Relaxed point defects in Zr6O (P-31m)

Each is one defect in a periodic cell, named by the atoms that it adds and removes. Nearby atoms may have rearranged, and its site needn't be the most stable one. Unless it was free, the lattice is the bulk crystal's, which may come from another functional.

One interstitial Be atom (BeO12Zr72), relaxed in r2SCAN with the lattice free:
85
Lattice="5.7049 -9.7883 -5.1813 -11.3293 0.0464 -5.1813 5.6497 9.7856 -5.2359" pbc="T T T"
Zr -0.923 -1.561 -14.269
Zr 1.891 0.052 -14.288
Zr -0.937 1.659 -14.288
Zr -1.855 -3.271 -11.716
Zr 0.966 -1.615 -11.725
Zr -1.839 -0.014 -11.713
Zr 3.824 0.016 -11.735
Zr 0.932 1.622 -11.748
Zr -1.876 3.249 -11.71
O -2.781 -4.884 -10.394
O -5.627 0.017 -10.403
O 0.04 0.003 -10.411
O 5.698 0.031 -10.422
O 11.33 0.021 -10.398
O -2.842 4.88 -10.38
Zr 4.625 4.85 -9.17
Zr -0.9 -8.168 -9.071
Zr -3.737 -6.466 -9.057
Zr 1.937 -6.495 -9.06
Zr -0.917 -4.877 -9.08
Zr 4.753 -4.912 -9.114
Zr -6.551 -4.847 -9.096
Zr 1.944 -3.269 -9.11
Zr 7.584 -3.265 -9.115
Zr -3.706 -3.248 -9.093
Zr -6.481 -1.596 -9.064
Zr -0.893 -1.605 -9.089
Zr 4.779 -1.59 -9.114
Zr -3.748 -0.002 -9.073
Zr 1.918 0.033 -9.113
Zr 7.576 0.039 -9.119
Zr -0.891 1.611 -9.077
Zr 4.759 1.634 -9.09
Zr -6.526 1.681 -9.117
Zr 1.871 3.286 -9.117
Zr -6.684 4.918 -9.054
Zr -0.962 4.934 -9.124
Zr -3.806 6.523 -9.118
Zr 1.899 6.53 -9.118
Zr -0.981 8.181 -9.125
Zr -3.684 3.232 -9.016
Zr 7.56 3.437 -9.021
Zr -7.7 -3.325 -6.603
Zr 3.89 -3.32 -6.608
Zr 0.929 -1.564 -6.57
Zr 6.659 -1.647 -6.551
Zr 6.672 1.516 -6.56
Zr 0.962 4.906 -6.553
Zr -1.911 6.511 -6.564
Zr 0.922 8.188 -6.554
Zr 0.955 -8.135 -6.499
Zr -1.898 -6.511 -6.517
Zr 3.777 -6.528 -6.501
Zr -4.704 -4.866 -6.518
Zr 0.978 -4.859 -6.506
Zr 6.69 -4.928 -6.547
Zr -1.909 -3.267 -6.537
Zr -4.749 -1.639 -6.505
Zr 3.812 -0.083 -6.507
Zr -7.539 0.003 -6.535
Zr -1.884 0.005 -6.51
Zr -4.738 1.597 -6.511
Zr 0.925 1.627 -6.544
Zr 3.698 3.221 -6.512
Zr -7.573 3.263 -6.511
Zr -1.873 3.281 -6.511
Zr -4.701 4.892 -6.514
Zr 3.823 6.46 -6.54
Zr 6.547 4.507 -6.267
O -2.857 -4.882 -5.226
O 2.884 -4.872 -5.244
O -5.681 -0.01 -5.202
O 0.002 0.018 -5.222
O -2.834 4.899 -5.221
O 2.812 4.884 -5.221
Zr 2.196 -3.029 -4.176
Zr -0.858 -1.647 -3.903
Zr -3.805 0.002 -3.889
Zr 1.885 0.081 -3.931
Zr -0.942 1.608 -3.89
Zr 1.879 3.28 -3.899
Be 0.528 -3.565 -2.604
Zr 0.938 -1.536 -1.273
Zr -1.88 -0.015 -1.325
Zr 0.916 1.631 -1.326
